Relaxed surfaces of HgGaSbTe (I212121)

Miller indices refer to the conventional cell with roughly a = 6.3 Å, b = 6.3 Å, c = 12.5 Å. A slab's termination, or an adsorbate's site, needn't be the most stable one. Unless it was free, the lattice is the bulk crystal's, which may come from another functional.

A (102) slab (10 Ga, 10 Hg, 10 Sb and 10 Te atoms), relaxed in r2SCAN:
40
Lattice="6.4883 0 0 0 17.8465 0 0 0 23.6513" pbc="T T F"
Sb 3.223 10.083 6.793
Sb 3.027 0.641 7.245
Te 3.157 5.436 7.243
Te 3.404 14.306 7.331
Hg 4.34 2.958 7.832
Hg 4.642 7.977 7.823
Ga 4.462 12.009 7.974
Ga 4.559 16.549 8.074
Hg 1.87 9.523 9.15
Te 0.28 3.095 9.499
Ga 1.789 5.351 9.46
Ga 1.726 0.836 9.554
Sb 0.146 7.424 9.633
Sb 0.115 16.584 9.64
Te 6.453 11.946 9.656
Hg 1.709 14.353 9.859
Sb 3.335 5.425 11.623
Ga 5.015 7.494 11.721
Te 3.183 0.754 11.826
Hg 4.956 3.231 11.845
Te 3.488 9.677 11.826
Hg 4.956 16.123 11.806
Ga 5.015 11.859 11.93
Sb 3.335 13.928 12.029
Hg 1.709 5 13.793
Sb 0.115 2.77 14.011
Te 6.453 7.407 13.995
Sb 0.146 11.93 14.019
Ga 1.726 0.671 14.098
Ga 1.789 14.003 14.191
Te 0.28 16.259 14.152
Hg 1.87 9.831 14.501
Ga 4.559 2.805 15.577
Ga 4.462 7.344 15.677
Hg 4.642 11.376 15.828
Hg 4.34 16.396 15.819
Te 3.404 5.047 16.32
Sb 3.027 0.866 16.407
Te 3.157 13.917 16.409
Sb 3.223 9.27 16.859
